Relaxed surfaces of ZnIr2S4 (Fd-3m)

Miller indices refer to the conventional cell with roughly a = 10.0 Å. A slab's termination, or an adsorbate's site, needn't be the most stable one. Unless it was free, the lattice is the bulk crystal's, which may come from another functional.

A (110) slab (24 Ir, 48 S and 12 Zn atoms), relaxed in r2SCAN:
84
Lattice="7.0679 0 0 0 19.991 0 0 0 24.9218" pbc="T T F"
S 3.669 2.681 7.176
S 6.933 2.681 7.176
S 0.138 7.339 7.197
S 3.396 7.339 7.197
Ir 0.006 5.009 7.41
Ir 3.528 5.009 7.41
Zn 1.767 1.666 7.78
Zn 5.301 8.338 7.811
S 5.301 4.825 8.73
S 1.767 5.188 8.742
S 1.767 15.118 8.735
S 5.301 14.853 8.751
Ir 5.301 2.495 8.897
Ir 1.767 7.515 8.925
S 5.301 0.096 9.074
S 1.767 9.909 9.121
S 5.301 10.214 9.14
Ir 5.301 12.682 9.124
Ir 1.767 17.287 9.096
S 1.767 19.769 9.092
Zn 1.767 13.875 10.628
Zn 5.301 16.112 10.626
S 3.724 2.335 10.666
S 6.878 2.335 10.666
Zn 1.767 3.692 10.714
Zn 5.301 6.305 10.72
S 0.19 7.66 10.695
S 3.344 7.66 10.695
Ir 0.013 10.032 10.719
Ir 3.521 10.032 10.719
S 3.726 12.358 10.725
S 6.876 12.358 10.725
S 0.194 17.633 10.693
S 3.34 17.633 10.693
Ir 3.546 19.957 10.674
Ir 7.056 19.957 10.674
S 5.301 0.123 12.25
S 1.767 9.861 12.3
S 5.301 10.141 12.328
S 1.767 19.857 12.278
Ir 5.301 2.483 12.442
Ir 1.767 7.497 12.461
Ir 5.301 12.51 12.48
Ir 1.767 17.492 12.461
S 5.301 4.853 12.594
S 1.767 5.133 12.622
S 1.767 15.127 12.644
S 5.301 14.87 12.672
S 3.726 2.635 14.197
S 6.876 2.635 14.197
Ir 0.013 4.961 14.203
Ir 3.521 4.961 14.203
S 0.19 7.333 14.227
S 3.344 7.333 14.227
Zn 5.301 8.688 14.202
Zn 1.767 11.301 14.208
Ir 3.546 15.028 14.248
Ir 7.056 15.028 14.248
S 0.194 17.351 14.229
S 3.34 17.351 14.229
Zn 1.767 1.118 14.294
S 3.724 12.658 14.255
S 6.878 12.658 14.255
Zn 5.301 18.872 14.295
Ir 5.301 2.311 15.797
S 5.301 4.779 15.782
S 1.767 5.085 15.801
S 5.301 14.897 15.848
S 1.767 15.215 15.83
Ir 1.767 17.697 15.826
Ir 1.767 7.478 15.997
Ir 5.301 12.498 16.025
S 5.301 0.14 16.171
S 1.767 9.806 16.18
S 5.301 10.169 16.192
S 1.767 19.867 16.187
Zn 5.301 6.655 17.111
Zn 1.767 13.327 17.142
Ir 0.006 9.985 17.511
Ir 3.528 9.985 17.511
S 0.138 7.654 17.725
S 3.396 7.654 17.725
S 3.669 12.313 17.745
S 6.933 12.313 17.745
